Relaxed crystal structures

Na3LaSb2 (P-3m1), relaxed in r2SCAN+rVV10:
{"group": "P-3m1", "cell": {"a": 5.001, "c": 7.739}, "sites": [["La", "1a", 0, 0, 0], ["Sb", "2d", "1/3", "2/3", 0.2293], ["Na", "2d", "1/3", "2/3", 0.6581], ["Na", "1b", 0, 0, 0.5]]}

K3LaSb2 (I-42d), relaxed in r2SCAN:
{"group": "I-42d", "cell": {"a": 8.097, "c": 15.823}, "sites": [["La", "4a", 0, 0, 0], ["K", "4b", 0, 0, 0.5], ["K", "8c", 0, 0, 0.2697], ["Sb", "8d", 0.199, 0.25, 0.125]]}

Na3LaSb2 (I-42d), relaxed in r2SCAN+rVV10:
{"group": "I-42d", "cell": {"a": 7.465, "c": 14.707}, "sites": [["La", "4a", 0, 0, 0], ["Na", "4b", 0, 0, 0.5], ["Na", "8c", 0, 0, 0.261], ["Sb", "8d", 0.2356, 0.25, 0.125]]}

Na3LaSb2 (Pmn21), relaxed in r2SCAN+rVV10:
{"group": "Pmn2_1", "cell": {"a": 4.734, "b": 8.027, "c": 9.37}, "sites": [["La", "2a", 0, 0.7942, 0.69], ["Na", "2a", 0, 0.2872, 0.837], ["Na", "2a", 0, 0.8596, 0.0886], ["Na", "2a", 0, 0.4067, 0.4565], ["Sb", "2a", 0, 0.4731, 0.1347], ["Sb", "2a", 0, 0.011, 0.396]]}

Na3LaSb2 (P21/m), relaxed in r2SCAN+rVV10:
{"group": "P2_1/m", "cell": {"a": 7.978, "b": 4.822, "c": 9.34, "beta": 91.1}, "sites": [["La", "2e", 0.0357, 0.25, 0.697], ["Na", "2e", 0.5189, 0.25, 0.8378], ["Na", "2e", 0.1741, 0.25, 0.0713], ["Na", "2e", 0.6215, 0.25, 0.4303], ["Sb", "2e", 0.7657, 0.25, 0.1217], ["Sb", "2e", 0.227, 0.25, 0.3997]]}

K3LaSb2 (P21/m), relaxed in r2SCAN:
{"group": "P2_1/m", "cell": {"a": 8.899, "b": 4.982, "c": 10.681, "beta": 95.78}, "sites": [["La", "2e", 0.0547, 0.25, 0.6713], ["K", "2e", 0.5184, 0.25, 0.8468], ["K", "2e", 0.1548, 0.25, 0.0713], ["K", "2e", 0.6089, 0.25, 0.4312], ["Sb", "2e", 0.7728, 0.25, 0.1506], ["Sb", "2e", 0.1928, 0.25, 0.4041]]}

Rb3LaSb2 (Ibam), relaxed in r2SCAN+rVV10:
{"group": "Ibam", "cell": {"a": 17.01, "b": 8.567, "c": 7.944}, "sites": [["La", "4a", 0, 0, 0.25], ["Rb", "4b", 0.5, 0, 0.25], ["Rb", "8j", 0.3139, 0.2762, 0], ["Sb", "8j", 0.1044, 0.2022, 0]]}

Na3LaSb2 (Amm2), relaxed in r2SCAN+rVV10:
{"group": "Amm2", "cell": {"a": 9.456, "b": 13.792, "c": 8.127}, "sites": [["La", "2a", 0, 0, 0.59], ["La", "4e", 0.5, 0.2936, 0.7196], ["Na", "4d", 0, 0.2906, 0.7048], ["Na", "2b", 0.5, 0, 0.5924], ["Na", "4c", 0.2372, 0, 0.2471], ["Na", "8f", 0.2451, 0.124, 0.8827], ["Sb", "2a", 0, 0, -0.0196], ["Sb", "2b", 0.5, 0, 0.0248], ["Sb", "8f", 0.2576, 0.3342, 0.0087]]}

Ba3LaSb3 (R3c), relaxed in r2SCAN:
{"group": "R3c", "cell": {"a": 14.768, "c": 8.746}, "sites": [["La", "6a", 0, 0, 0.16], ["Ba", "18b", 0.8826, 0.2596, 0.6448], ["Sb", "18b", 0.8444, 0.0381, 0.4407]]}

Ba3LaSb3 (Cc), relaxed in r2SCAN+rVV10:
{"group": "Cc", "cell": {"a": 10.267, "b": 14.404, "c": 8.953, "beta": 125.53}, "sites": [["La", "4a", 0.318, 0.8204, 0.5], ["Ba", "4a", -0.0101, 0.0017, 0.1348], ["Ba", "4a", 0.1048, 0.2473, 0.35], ["Ba", "4a", 0.5707, 0.9314, 0.0088], ["Sb", "4a", 0.9439, 0.8076, 0.3623], ["Sb", "4a", 0.3069, 0.0577, 0.6301], ["Sb", "4a", 0.7347, 0.1377, 0.2494]]}
